Relaxed surfaces of Cr5S9 (R-3m)

Miller indices refer to the conventional cell with roughly a = 10.1 Å, c = 16.9 Å. A slab's termination, or an adsorbate's site, needn't be the most stable one. Unless it was free, the lattice is the bulk crystal's, which may come from another functional.

A (10-11) slab (20 Cr and 36 S atoms, net moment 36.2 μB), relaxed in r2SCAN with the first 19 atoms held:
56
Lattice="8.0523 0 0 -1.5664 7.8985 0 0 0 27.8112" pbc="T T F"
Cr 6.486 1.286 11.35
S -1.447 7.8 12.345
S 2.19 2.602 12.466
S 4.36 5.244 12.466
Cr 2.46 0.267 12.551
Cr 6.702 5.434 12.551
Cr 4.465 2.946 12.758
S 4.8 0.53 12.878
S 6.9 3.087 12.878
S 0.982 5.805 12.878
S 2.371 0.329 14.933
S 6.625 5.509 14.933
S 4.36 3.032 15.073
Cr 4.703 0.712 15.247
Cr 6.702 3.147 15.247
Cr 0.893 5.879 15.247
S 7.045 0.827 15.42
S 0.982 3.53 15.56
S 3.215 6.248 15.56
S 0.504 4.075 6.945
S 2.586 6.612 6.945
S 6.206 1.516 7.033
S -1.05 7.475 7.547
Cr 0.276 1.955 7.639
Cr 4.622 7.247 7.639
S 2.692 2.2 7.756
Cr 2.537 4.529 7.845
S 4.851 4.83 7.756
S 0.116 2.116 9.859
S 4.433 7.373 9.859
Cr -1.167 7.57 9.905
S 2.291 4.731 9.975
Cr 2.486 2.301 10.136
Cr 4.712 5.012 10.136
S -1.035 5.271 10.216
S 1.114 7.889 10.216
S 4.814 2.659 10.342
S 4.515 0.753 17.626
S 6.626 3.323 17.626
S 0.802 5.954 17.645
Cr 6.916 0.933 17.738
Cr 0.907 3.619 17.912
Cr 3.113 6.305 17.912
S 1.185 1.22 17.981
S 3.279 3.92 18.05
S 5.52 6.498 17.981
Cr 4.97 2.531 19.153
S 6.635 1.164 20.168
Cr 0.996 1.453 20.156
Cr 5.254 6.639 20.156
S 0.732 3.749 20.325
Cr 3.049 4.108 20.261
S 2.951 6.451 20.325
S 3.253 1.841 20.711
S 5.313 4.35 20.711
S -0.816 7.282 21.048

A (0001) slab (40 Cr and 72 S atoms, net moment 72 μB), relaxed in r2SCAN:
112
Lattice="10.2202 0 0 0 17.702 0 0 0 25.2384" pbc="T T F"
Cr 0 17.678 7.456
S 0 3.991 8.403
S 5.11 6.857 8.395
S 5.11 12.732 8.416
S 3.409 15.701 8.42
S 6.811 15.701 8.42
S 1.689 0.97 8.487
S 8.531 0.97 8.487
S 1.761 6.942 8.478
S 8.459 6.942 8.478
S 0 9.777 8.471
S 3.438 9.813 8.533
S 6.782 9.813 8.533
S 0 15.727 8.507
S 3.358 3.939 8.604
S 6.862 3.939 8.604
S 5.11 0.938 8.707
S 1.741 12.771 8.7
S 8.479 12.771 8.7
Cr 0 6.003 9.633
Cr 5.11 14.688 9.663
Cr 3.501 5.972 9.808
Cr 6.719 5.972 9.808
Cr 5.11 8.705 9.836
Cr 0 11.584 9.84
Cr 1.551 3.017 9.866
Cr 8.67 3.017 9.866
Cr 5.11 3.055 9.946
Cr 1.741 8.898 9.866
Cr 8.479 8.898 9.866
Cr 3.539 11.722 9.852
Cr 6.681 11.722 9.852
Cr 1.811 14.831 9.907
Cr 8.409 14.831 9.907
Cr 3.371 17.542 9.873
Cr 6.849 17.542 9.873
Cr 0 17.697 10.106
S 0 13.773 11.016
S 3.329 1.937 11.056
S 6.892 1.937 11.056
S 1.665 4.983 11.123
S 8.555 4.983 11.123
S 5.11 4.963 11.241
S 0 7.862 11.175
S 3.397 7.861 11.197
S 6.823 7.861 11.197
S 5.11 10.697 11.225
S 1.755 10.823 11.188
S 8.465 10.823 11.188
S 3.468 13.772 11.19
S 6.752 13.772 11.19
S 5.11 16.638 11.178
S 0 1.967 11.284
S 1.695 16.717 11.303
S 8.525 16.717 11.303
Cr 0 5.924 12.593
Cr 5.11 14.729 12.646
S 3.415 3.935 13.935
S 6.805 3.935 13.935
S 5.11 0.983 13.955
S 1.642 6.881 14.049
S 8.578 6.881 14.049
S 0 9.955 14.013
S 1.713 12.792 14.041
S 8.507 12.792 14.041
S 0 15.689 13.998
S 0 4.015 14.06
S 3.355 9.829 14.05
S 6.865 9.829 14.05
S 5.11 12.79 14.064
S 3.445 15.67 14.116
S 6.775 15.67 14.116
S 1.781 1.013 14.183
S 8.439 1.013 14.183
S 5.11 6.879 14.223
Cr 5.11 2.955 15.132
Cr 3.299 5.822 15.332
Cr 6.921 5.822 15.332
Cr 0 17.597 15.293
Cr 1.739 3.11 15.365
Cr 8.481 3.11 15.365
Cr 1.571 8.931 15.386
Cr 8.649 8.931 15.386
Cr 5.11 9.068 15.399
Cr 3.369 11.754 15.372
Cr 6.851 11.754 15.372
Cr 0 11.947 15.403
Cr 1.609 14.68 15.43
Cr 8.612 14.68 15.43
Cr 3.56 17.635 15.373
Cr 6.661 17.635 15.373
Cr 0 5.964 15.575
Cr 5.11 14.649 15.605
S 0 2.013 16.531
S 3.369 7.881 16.539
S 6.851 7.881 16.539
S 1.752 16.713 16.635
S 8.469 16.713 16.635
S 5.11 4.925 16.732
S 1.672 10.839 16.706
S 8.548 10.839 16.706
S 3.421 1.981 16.752
S 6.799 1.981 16.752
S 1.701 4.951 16.818
S 8.519 4.951 16.818
S 0 7.921 16.822
S 5.11 10.875 16.767
S 3.349 13.71 16.761
S 6.872 13.71 16.761
S 0 13.796 16.843
S 5.11 16.661 16.836
Cr 5.11 2.975 17.782

A (01-12) slab (20 Cr and 36 S atoms, net moment 36 μB), relaxed in r2SCAN:
56
Lattice="8.0523 0 0 0 10.2202 0 0 0 27.7824" pbc="T T F"
S 2.007 5.11 7.306
S 1.871 1.722 7.358
S 1.871 8.498 7.358
Cr 2.293 0 8.685
Cr 2.24 3.456 8.779
Cr 2.24 6.764 8.779
S 4.444 0 9.067
S 4.399 3.381 9.144
S 4.399 6.839 9.144
S 1.717 1.629 10.389
S 1.698 5.11 10.37
S 1.717 8.592 10.389
Cr 4.071 1.643 10.811
Cr 4.041 5.11 10.815
Cr 4.071 8.577 10.811
Cr 0.095 0 11.059
S 6.455 1.651 11.229
S 6.455 8.569 11.229
S 6.369 5.11 11.351
S 3.968 3.362 12.389
S 3.968 6.858 12.389
S 3.806 0 12.461
Cr 6.328 3.332 12.923
Cr 6.328 6.888 12.923
Cr 6.052 0 13
S 0.594 3.405 13.217
S 0.594 6.815 13.217
S 0.446 0 13.303
S 6.04 5.11 14.48
S 5.892 1.705 14.566
S 5.892 8.515 14.566
Cr 0.434 5.11 14.783
Cr 0.158 1.778 14.859
Cr 0.158 8.442 14.859
S 2.68 5.11 15.322
S 2.518 1.748 15.394
S 2.518 8.473 15.394
S 0.116 0 16.432
S 0.031 3.459 16.553
S 0.031 6.761 16.553
Cr 6.391 5.11 16.723
Cr 2.445 0 16.967
Cr 2.415 3.467 16.972
Cr 2.415 6.753 16.972
S 4.787 0 17.412
S 4.769 3.481 17.394
S 4.769 6.739 17.394
S 2.086 1.729 18.639
S 2.086 8.491 18.639
S 2.042 5.11 18.716
Cr 4.246 1.654 19.003
Cr 4.246 8.566 19.003
Cr 4.193 5.11 19.097
S 4.615 3.388 20.425
S 4.615 6.833 20.425
S 4.478 0 20.476

A (11-26) slab (50 Cr and 90 S atoms, net moment 90 μB), relaxed in r2SCAN:
140
Lattice="13.0113 0 0 4.9833 15.7769 0 0 0 26.4896" pbc="T T F"
S 12.477 11.13 6.454
S 13.578 6.228 6.708
S 15.592 9.073 7.04
S 13.287 14.44 7.217
S 4.934 3.622 7.32
S 2.13 0.647 7.383
Cr 11.974 12.755 7.674
Cr 14.241 7.657 7.915
S 15.71 12.35 7.855
S 5.134 6.98 8.019
S 7.92 1.807 8.079
S 10.21 13.83 8.091
Cr 3.53 2.098 8.241
Cr 14.146 10.616 8.187
Cr 11.714 15.655 8.486
Cr 0.27 0.058 8.605
S 7.816 5.116 8.725
S 12.595 8.801 8.733
Cr 3.899 5.139 8.762
S 5.229 10.381 8.813
S 15.888 15.731 8.802
S 2.276 3.587 9.119
Cr 6.427 3.27 9.21
Cr 3.812 8.558 9.167
Cr 14.512 13.812 9.235
S 10.69 3.267 9.49
S 5.072 1.255 9.573
S 2.291 6.737 9.553
S 7.963 8.397 9.628
S 12.848 12.088 9.596
S 5.389 13.788 9.616
Cr 3.79 11.965 9.899
Cr 9.361 1.448 10.039
Cr 6.447 6.65 9.974
S 15.328 10.124 10.223
S 10.639 6.544 10.278
S 12.961 15.287 10.323
S 13.378 1.272 10.513
Cr 9.196 4.73 10.551
S 5.081 4.753 10.551
S 7.922 11.744 10.618
Cr 6.463 9.787 10.785
Cr 13.013 9.93 10.809
Cr 16.876 15.178 10.996
S 7.78 2.843 11.156
S 4.942 8.081 11.151
S 8.046 15.112 11.204
S 13.194 4.574 11.341
S 10.669 9.832 11.274
S 15.47 13.358 11.257
Cr 11.742 2.715 11.547
Cr 9.26 7.91 11.604
Cr 6.577 13.362 11.677
S 5.101 11.473 11.808
S 7.745 6.106 11.935
S 10.406 0.85 12.029
S 13.259 7.934 12.031
S 10.679 13.166 11.973
S 3.003 2.529 12.247
Cr 11.691 6.144 12.323
Cr 1.576 0.649 12.472
Cr 9.3 11.353 12.501
S 10.338 4.228 12.685
S 7.829 9.454 12.685
S 5.723 0.676 12.843
S 13.264 11.147 12.856
S 5.046 14.668 12.898
S 2.971 5.952 13.019
Cr 9.291 14.64 13.102
Cr 1.522 4.085 13.245
Cr 8.028 4.085 13.245
Cr 11.748 9.307 13.388
S 13.085 2.217 13.471
S 10.332 7.493 13.647
S 2.982 9.279 13.591
S 7.775 12.8 13.634
S 5.718 3.942 13.805
S 13.21 14.493 13.804
Cr 14.48 7.521 14.018
Cr 11.739 12.594 13.988
Cr 4.365 2.026 14.167
S 13.052 5.641 14.243
S 2.796 0.236 14.459
S 5.65 7.32 14.46
S 10.36 10.781 14.516
S 8.311 2.064 14.555
S 15.938 12.474 14.681
Cr 14.462 10.585 14.813
Cr 6.796 0.259 14.885
Cr 4.314 5.454 14.943
S 2.862 3.596 15.148
S 5.569 10.589 15.233
S 10.37 14.115 15.215
S 11.114 0.089 15.339
S 8.276 5.327 15.334
S 12.993 8.835 15.285
Cr 4.163 8.769 15.494
Cr 8.026 14.016 15.681
Cr 14.576 14.159 15.704
Cr 6.86 3.44 15.938
S 10.975 3.417 15.939
S 13.117 12.203 15.871
S 2.678 6.898 15.977
S 5.416 1.625 16.212
S 8.078 8.659 16.167
S 5.711 13.823 16.266
Cr 9.609 1.52 16.516
Cr 6.695 6.722 16.451
Cr 4.238 11.981 16.59
S 0.754 1.433 16.936
S 10.983 6.915 16.916
S 15.65 10.159 16.874
S 8.191 11.859 16.893
S 13.076 15.55 16.862
S 5.366 4.903 16.999
Cr 9.629 4.9 17.279
Cr 6.527 10.134 17.254
Cr 17.227 15.388 17.323
S 13.78 4.583 17.37
Cr 12.157 3.031 17.727
S 5.151 8.216 17.688
S 15.81 13.566 17.677
S 8.24 3.054 17.765
S 8.444 15.146 17.756
Cr 2.775 8.112 17.885
Cr 9.325 8.291 18.003
Cr 12.526 6.072 18.249
Cr 6.893 13.33 18.303
S 8.135 6.363 18.411
S 10.829 10.117 18.399
S 10.922 1.19 18.47
Cr 1.815 0.513 18.574
S 5.329 11.597 18.634
Cr 9.065 11.192 18.815
S 13.926 7.523 19.107
S 11.122 4.548 19.169
S 7.752 9.507 19.272
S 5.447 14.874 19.45
S 2.478 1.941 19.782
S 8.562 12.817 20.036

A (0001) slab (20 Cr and 36 S atoms, net moment 36.2 μB), relaxed in r2SCAN with the first 28 atoms held:
56
Lattice="10.2202 0 0 -5.1101 8.851 0 0 0 23.9464" pbc="T T F"
Cr 0 5.901 9.65
Cr -1.575 2.95 9.88
Cr 1.575 2.95 9.88
Cr 5.11 2.95 9.88
Cr -3.343 6.012 9.88
Cr 3.343 6.012 9.88
Cr -1.767 8.74 9.88
Cr 1.767 8.74 9.88
Cr 0 0 10.11
S 3.352 1.935 11.104
S 6.869 1.935 11.104
S 5.11 4.981 11.104
S -1.654 4.945 11.17
S 1.654 4.945 11.17
S 0 7.811 11.17
S 0 1.974 11.327
S -3.401 7.864 11.327
S 3.401 7.864 11.327
Cr 0 5.901 12.619
S 5.11 0.976 13.911
S 3.401 3.937 13.911
S 6.82 3.937 13.911
S 1.759 1.015 14.135
S 8.462 1.015 14.135
S 0 3.99 14.068
S 5.11 6.82 14.135
S -1.654 6.856 14.068
S 1.654 6.856 14.068
Cr 0 0 7.456
S 0 3.922 8.417
S -1.713 6.89 8.417
S 1.713 6.89 8.417
S 1.698 0.981 8.472
S 8.522 0.981 8.472
S 5.11 6.89 8.472
S 5.11 0.923 8.647
S 3.355 3.964 8.647
S 6.865 3.964 8.647
Cr 5.11 2.95 15.304
Cr 0 0 15.366
Cr 3.544 0.06 15.36
Cr 6.676 0.06 15.36
Cr 1.824 3.04 15.36
Cr 8.397 3.04 15.36
Cr 3.39 5.752 15.36
Cr 6.831 5.752 15.36
Cr 0 5.901 15.574
S 0 2.035 16.548
S -3.348 7.834 16.548
S 3.348 7.834 16.548
S 3.446 1.989 16.681
S 6.775 1.989 16.681
S 5.11 4.872 16.681
S -1.729 4.903 16.804
S 1.729 4.903 16.804
S 0 7.897 16.804

A (11-23) slab (30 Cr and 54 S atoms, net moment 54 μB), relaxed in r2SCAN with the first 37 atoms held:
84
Lattice="8.0523 0 0 -1.5664 16.471 0 0 0 27.4658" pbc="T T F"
S 0.139 11.538 11.413
S 6.072 6.095 11.535
S 3.757 0.631 11.602
Cr 0.454 6.163 11.707
Cr 2.46 11.715 11.864
Cr 6.032 0.796 12.021
S 2.729 6.328 12.127
S 0.414 0.864 12.194
S 4.781 11.892 12.315
S 0.12 8.348 12.745
S 2.371 13.932 12.699
S 5.926 2.959 12.852
Cr 0.216 3.086 13.016
Cr 2.46 8.425 13.157
Cr 4.703 14.121 13.157
S -1.007 14.14 13.364
S 2.549 3.258 13.48
S 4.8 8.649 13.511
Cr 6.486 6.958 13.733
S 0.12 5.268 13.954
S 2.371 10.659 13.986
S 4.36 16.247 14.102
Cr 2.46 5.492 14.309
Cr -1.35 16.266 14.309
Cr 4.703 10.831 14.449
S -1.007 10.958 14.614
S 4.8 5.569 14.721
S 0.982 16.456 14.766
S 0.139 2.025 15.15
S 2.19 7.589 15.339
S 4.506 13.053 15.272
Cr -1.112 13.121 15.445
Cr 2.46 2.202 15.601
Cr 4.465 7.754 15.758
S 6.9 7.822 15.931
S 1.163 13.286 15.864
S 4.781 2.379 16.052
S -0.137 13.616 7.474
S 5.651 6.409 8.222
Cr 0.647 15.451 8.323
S 2.818 15.879 8.372
S 0.475 10.529 8.489
S 1.637 1.153 8.74
Cr 0.63 12.525 9.386
Cr 3.971 1.407 9.52
S 0.661 7.2 9.534
S 6.393 1.64 9.709
Cr 6.59 7.252 9.744
S 2.808 12.747 9.687
S 4.152 3.639 9.76
S 6.031 9.193 10.04
Cr 0.076 0.035 10.119
S 0.153 14.724 10.38
Cr 0.37 9.422 10.503
Cr 2.535 14.93 10.648
Cr 6.188 3.737 10.793
S 0.444 3.992 10.811
S 2.632 9.495 11.001
S 4.864 15.083 10.978
S 2.341 4.433 16.443
S 6.552 15.326 16.486
S 4.314 9.935 16.58
Cr 6.614 10.089 16.688
Cr 0.829 15.442 16.796
Cr 4.676 4.531 17.038
S 0.956 10.192 17.061
S 3.208 15.636 17.098
Cr 4.9 13.881 17.339
S 6.977 4.813 17.478
S 6.626 12.273 17.706
S 2.102 1.18 17.768
S 4.438 6.737 17.909
Cr 6.772 6.93 17.995
Cr 4.266 1.394 18.065
Cr 1.003 12.357 18.096
S 3.431 12.772 18.804
S 6.333 9.163 18.92
S 4.404 3.385 18.991
S 0.878 7.269 18.951
Cr 0.433 9.344 18.985
S 0.56 14.518 19.063
Cr 2.699 14.863 19.126
S 4.913 0.257 20.012
S 1.005 10.938 20.204

A (12-32) slab (40 Cr and 72 S atoms, net moment 72 μB), relaxed in r2SCAN with the first 38 atoms held:
112
Lattice="12.4461 0 0 2.0268 12.8524 0 0 0 26.2068" pbc="T T F"
S 7.427 6.547 11.342
S 2.751 2.257 11.416
S 12.404 10.825 11.405
Cr 4.492 10.923 11.438
Cr 7.236 2.363 11.554
Cr 8.25 8.789 11.554
S 11.722 2.468 11.692
Cr 12.008 6.655 11.671
S 4.095 6.753 11.703
S 9.073 11.031 11.766
S 6.068 9.392 12.345
S 8.796 0.774 12.371
S 1.204 5.114 12.434
Cr 1.013 1.11 12.509
Cr 5.785 5.402 12.626
S 10.318 5.408 12.729
Cr 10.865 9.643 12.674
S 2.925 9.715 12.769
S 5.677 1.154 12.87
S 4.6 12.36 13.337
S 7.352 3.799 13.437
Cr 11.858 3.872 13.533
S 12.404 8.106 13.478
Cr 4.492 8.112 13.581
Cr 9.263 12.404 13.698
S 9.073 8.4 13.772
S 13.927 12.74 13.836
S 4.208 4.122 13.861
S 1.204 2.483 14.441
S 6.181 6.761 14.504
Cr 10.715 6.859 14.536
S 11.001 11.046 14.515
Cr 2.027 4.725 14.653
Cr 3.04 11.152 14.653
Cr 5.785 2.592 14.769
S 10.318 2.689 14.802
S 7.526 11.257 14.791
S 2.85 6.967 14.865
S 8.983 0.983 6.565
S 1.451 5.11 6.638
S 6.211 9.463 6.616
S 7.085 3.529 7.612
S 12.152 7.845 7.646
S 4.146 12.249 7.597
Cr 11.763 12.164 7.715
S 3.901 2.224 7.816
S 8.651 6.477 7.777
Cr 7.008 7.792 7.791
S 13.55 10.825 7.772
Cr 2.295 3.593 7.871
Cr 5.592 10.606 8.531
Cr 2.106 12.76 8.547
Cr 8.411 2.039 8.568
S 0.678 2.295 8.636
Cr 13.31 6.258 8.644
S 5.428 6.534 8.578
S 10.293 10.834 8.602
Cr 7.25 5.082 9.298
S 10.306 0.653 9.387
Cr 2.599 0.928 9.415
S 7.418 9.269 9.389
Cr 12.077 9.42 9.384
S 2.637 4.94 9.548
S 4.048 9.442 9.618
S 6.956 0.853 9.703
S 11.778 5.157 9.785
S 8.872 3.592 10.175
S 6.129 12.157 10.15
S 13.621 7.848 10.311
Cr 5.624 7.927 10.502
Cr 10.695 12.2 10.577
S 2.93 12.503 10.641
Cr 0.985 3.609 10.676
S 5.71 3.966 10.708
S 10.465 8.214 10.715
S 12.258 5.3 15.491
S 4.567 9.548 15.499
Cr 9.292 9.905 15.531
S 7.347 1.011 15.566
Cr 12.028 1.314 15.63
Cr 4.652 5.587 15.705
S 9.102 5.666 15.896
S 13.851 9.922 16.032
S 4.148 1.357 16.057
S 10.944 8.357 16.422
S 3.321 12.661 16.504
S 6.229 4.073 16.588
S 7.639 8.574 16.659
S 10.39 0.009 16.819
Cr 10.646 4.094 16.823
S 2.858 4.246 16.818
Cr 7.678 12.586 16.791
Cr 3.026 8.432 16.909
S 12.43 2.681 17.605
S 4.849 6.98 17.629
Cr 9.413 7.256 17.563
S 9.599 11.22 17.571
Cr 1.866 11.475 17.639
Cr 8.171 0.754 17.659
Cr 4.684 2.908 17.676
Cr 7.982 9.921 18.336
S 9.172 2.689 18.435
Cr 3.268 5.722 18.416
S 1.625 7.037 18.43
S 6.376 11.29 18.391
Cr 10.96 1.35 18.491
S 6.131 1.266 18.61
S 10.57 5.669 18.56
S 3.192 9.985 18.595
S 4.065 4.051 19.591
S 8.826 8.404 19.568
S 13.74 12.531 19.642

A (10-10) slab (40 Cr and 72 S atoms, net moment 72 μB), relaxed in r2SCAN:
112
Lattice="10.2202 0 0 0 16.4377 0 0 0 25.2109" pbc="T T F"
S 0 3.482 7.087
S 3.395 9.273 7.094
S 6.825 9.273 7.094
S 3.462 14.619 7.148
S 6.758 14.619 7.148
S 3.474 4.059 7.219
S 6.746 4.059 7.219
S 0 9.397 7.171
S 0 14.882 7.187
Cr 5.11 2.687 8.239
Cr 5.11 5.35 8.295
Cr 1.663 8.447 8.325
Cr 8.557 8.447 8.325
Cr 5.11 8.543 8.303
Cr 1.68 13.934 8.334
Cr 8.54 13.934 8.334
Cr 1.738 2.967 8.439
Cr 8.482 2.967 8.439
Cr 5.11 13.902 8.531
S 0 6.928 9.021
S 3.455 6.927 9.042
S 6.765 6.927 9.042
S 0 12.385 9.015
S 3.335 1.422 9.064
S 6.886 1.422 9.064
S 3.4 12.434 9.15
S 6.82 12.434 9.15
S 0 1.491 9.26
S 5.11 3.999 10.14
S 1.727 9.65 10.145
S 5.11 9.713 10.138
S 8.494 9.65 10.145
S 1.693 4.246 10.238
S 8.528 4.246 10.238
S 1.714 15.139 10.202
S 8.507 15.139 10.202
S 5.11 15.174 10.271
Cr 0 8.22 11.035
Cr 3.456 8.214 11.037
Cr 6.764 8.214 11.037
Cr 0 13.583 11.045
Cr 3.35 2.736 11.107
Cr 6.87 2.736 11.107
Cr 0 0.102 11.185
Cr 0 2.967 11.234
Cr 3.395 13.701 11.15
Cr 6.825 13.701 11.15
S 5.11 6.828 11.977
S 5.11 1.515 12.1
S 1.737 6.999 12.074
S 8.483 6.999 12.074
S 1.704 12.381 12.076
S 8.516 12.381 12.076
S 1.666 1.456 12.157
S 8.554 1.456 12.157
S 5.11 12.416 12.168
S 0 14.98 13.043
S 3.373 3.96 13.137
S 6.847 3.96 13.137
S 0 9.443 13.111
S 3.444 9.502 13.054
S 6.776 9.502 13.054
S 3.406 15.015 13.134
S 6.814 15.015 13.134
S 0 4.13 13.234
Cr 5.11 7.991 13.977
Cr 5.11 10.857 14.026
Cr 1.76 8.223 14.103
Cr 8.46 8.223 14.103
Cr 1.715 13.696 14.061
Cr 8.505 13.696 14.061
Cr 1.654 2.745 14.174
Cr 5.11 2.738 14.176
Cr 8.566 2.745 14.174
Cr 5.11 13.814 14.165
S 0 12.222 14.939
S 3.417 6.712 14.973
S 6.803 6.712 14.973
S 3.397 12.257 15.009
S 6.824 12.257 15.009
S 0 1.246 15.073
S 3.383 1.308 15.066
S 6.837 1.308 15.066
S 0 6.96 15.071
S 5.11 9.468 15.951
S 1.775 9.537 16.147
S 8.445 9.537 16.147
S 1.71 14.962 16.061
S 8.51 14.962 16.061
S 1.655 4.032 16.169
S 5.11 4.03 16.189
S 8.565 4.032 16.169
S 5.11 15.011 16.196
Cr 0 13.494 16.679
Cr 3.372 7.991 16.772
Cr 6.848 7.991 16.772
Cr 0 2.415 16.908
Cr 3.447 2.512 16.886
Cr 6.773 2.512 16.886
Cr 0 5.608 16.916
Cr 3.43 13.463 16.877
Cr 6.79 13.463 16.877
Cr 0 8.271 16.972
S 5.11 1.561 18.04
S 1.636 6.899 17.992
S 8.585 6.899 17.992
S 5.11 12.514 18.024
S 1.715 1.686 18.117
S 8.505 1.686 18.117
S 5.11 7.476 18.124
S 1.648 12.777 18.062
S 8.572 12.777 18.062

A (10-14) slab (30 Cr and 54 S atoms, net moment 54 μB), relaxed in r2SCAN with the first 38 atoms held:
84
Lattice="10.2202 0 0 0 13.0113 0 0 0 26.3636" pbc="T T F"
Cr 5.11 4.983 10.867
Cr 1.575 11.489 10.867
Cr 5.11 11.489 10.867
Cr 8.645 11.489 10.867
S 1.709 7.308 11.212
S 8.511 7.308 11.212
S 5.11 7.326 11.377
S 3.352 12.925 11.55
S 6.869 12.925 11.55
S 0 12.984 11.769
Cr 0 8.716 11.901
Cr 3.343 8.712 12.156
Cr 6.878 8.712 12.156
S 3.456 4.727 12.584
S 6.765 4.727 12.584
S 0 4.787 12.629
S 5.11 10.163 12.833
S 1.654 10.223 12.878
S 8.566 10.223 12.878
Cr 1.767 6.238 13.305
Cr 8.453 6.238 13.305
Cr 5.11 6.234 13.561
S 5.11 1.966 13.693
S 1.759 2.025 13.912
S 8.462 2.025 13.912
S 0 7.624 14.085
S 3.401 7.642 14.249
S 6.82 7.642 14.249
Cr 0 3.461 14.595
Cr 3.535 3.461 14.595
Cr 6.685 3.461 14.595
Cr 0 9.967 14.595
S 3.401 12.292 14.94
S 6.82 12.292 14.94
S 0 12.31 15.104
S 1.759 4.898 15.277
S 8.462 4.898 15.277
S 5.11 4.956 15.496
Cr 0 0.147 7.43
S 3.35 2.492 7.499
S 6.871 2.492 7.499
S 0 2.351 7.579
Cr 5.11 3.77 8.381
S 0 5.119 8.459
Cr 1.79 3.737 8.641
Cr 8.43 3.737 8.641
S 1.701 12.689 8.76
S 8.52 12.689 8.76
S 5.11 12.803 8.823
S 3.461 5.263 9.126
S 6.76 5.263 9.126
Cr 3.394 1.214 9.59
Cr 6.826 1.214 9.59
Cr 0 1.237 9.851
S 0 9.993 9.954
S 3.349 10.062 10.178
S 6.872 10.062 10.178
S 5.11 2.621 10.363
S 1.693 2.639 10.554
S 8.527 2.639 10.554
Cr 5.11 0.839 15.731
Cr 1.852 0.733 15.853
Cr 8.368 0.733 15.853
S 1.711 9.747 16.244
S 8.509 9.747 16.244
S 5.11 9.802 16.157
S 0 2.116 16.525
S 3.445 2.245 16.624
S 6.775 2.245 16.624
Cr 3.395 11.313 17.071
Cr 6.825 11.313 17.071
Cr 0 11.202 17.267
S 0 7.138 17.744
S 5.11 12.681 17.816
S 1.709 12.639 17.957
S 8.511 12.639 17.957
S 3.463 7.26 18.069
S 6.757 7.26 18.069
Cr 1.669 8.599 18.132
Cr 8.552 8.599 18.132
Cr 5.11 8.833 18.057
S 3.408 10.041 19.077
S 6.813 10.041 19.077
S 0 9.863 19.246

A (12-32) slab (40 Cr and 72 S atoms, net moment 72 μB), relaxed in r2SCAN with the first 48 atoms held:
112
Lattice="12.4461 0 0 2.0268 12.8524 0 0 0 28.4492" pbc="T T F"
S 4.155 2.036 12.014
Cr 8.688 2.134 12.046
S 8.974 6.321 12.025
S 13.65 10.61 11.951
Cr 0 0 12.163
Cr 1.013 6.426 12.163
S 5.499 6.531 12.301
Cr 5.785 10.719 12.279
S 10.318 10.816 12.312
S 0.823 2.242 12.375
S 10.264 0.603 12.954
S 2.573 4.838 12.98
S 7.427 9.178 13.043
Cr 7.236 5.174 13.118
Cr 12.008 9.466 13.234
Cr 2.615 0.854 13.282
S 4.095 9.471 13.337
S 7.121 0.927 13.378
S 11.9 5.218 13.478
S 8.796 3.571 13.945
S 13.575 7.862 14.046
Cr 5.635 7.935 14.142
S 6.181 12.17 14.087
Cr 10.715 12.175 14.189
Cr 1.013 3.615 14.306
S 5.677 3.951 14.444
S 2.85 12.463 14.381
S 10.431 8.186 14.47
S 7.427 6.547 15.049
S 2.751 2.257 15.123
S 12.404 10.825 15.112
Cr 4.492 10.923 15.145
Cr 7.236 2.363 15.261
Cr 8.25 8.789 15.261
S 11.722 2.468 15.399
Cr 12.008 6.655 15.378
S 4.095 6.753 15.41
S 9.073 11.031 15.473
S 8.796 0.774 16.078
S 1.204 5.114 16.141
S 6.068 9.392 16.052
Cr 1.013 1.11 16.216
Cr 5.785 5.402 16.333
S 10.318 5.408 16.436
Cr 10.865 9.643 16.381
S 2.925 9.715 16.476
S 5.677 1.154 16.577
S 4.6 12.36 17.044
S 10.401 0.659 7.231
S 2.748 4.97 7.176
S 13.429 7.62 8.183
S 6.215 11.766 8.16
S 8.413 3.512 8.251
S 5.342 2.042 8.413
Cr 3.556 3.345 8.355
S 2.425 10.565 8.382
Cr 13.218 11.856 8.412
Cr 9.796 1.829 9.151
S 2.098 1.993 9.226
Cr 6.321 4.072 9.173
Cr 2.215 6.08 9.162
S 7.133 6.275 9.207
S 11.65 10.588 9.194
S 8.551 9.164 9.504
Cr 7.001 10.534 9.625
Cr 13.48 9.136 9.905
S 11.623 0.479 9.997
Cr 3.906 0.651 10.046
S 4.103 4.739 9.993
S 8.247 0.656 10.222
Cr 8.711 4.861 10.187
S 13.179 4.918 10.293
S 5.469 9.254 10.41
S 10.346 3.341 10.826
S 2.643 7.642 10.795
Cr 7.217 7.688 11.137
S 7.473 11.991 11.129
Cr 11.856 11.995 11.113
Cr 2.435 3.438 11.186
S 7.073 3.677 11.293
S 11.926 8.022 11.299
S 4.249 12.291 11.319
S 7.498 3.883 17.123
Cr 11.889 3.877 17.177
S 12.289 8.019 17.292
S 4.154 4.037 17.45
Cr 4.447 8.141 17.405
S 8.999 8.317 17.468
Cr 9.286 12.515 17.492
S 13.841 12.7 17.462
S 1.221 2.446 18.211
Cr 1.982 4.709 18.237
Cr 3.16 11.25 18.214
S 10.275 2.614 18.338
Cr 6.06 2.671 18.261
S 6.195 6.747 18.266
S 11.069 11.054 18.259
Cr 10.59 6.787 18.385
S 2.919 6.713 18.983
Cr 9.448 9.827 19.01
S 7.849 11.164 19.046
Cr 4.719 5.389 19.139
S 7.415 1.199 19.197
S 12.353 5.333 19.233
S 4.358 9.66 19.165
Cr 12.002 1.294 19.33
Cr 10.756 3.95 19.983
S 9.261 5.45 20.003
S 2.56 12.309 20.152
S 5.488 3.73 20.283
S 10.205 8.41 20.356
S 11.56 2.501 21.313
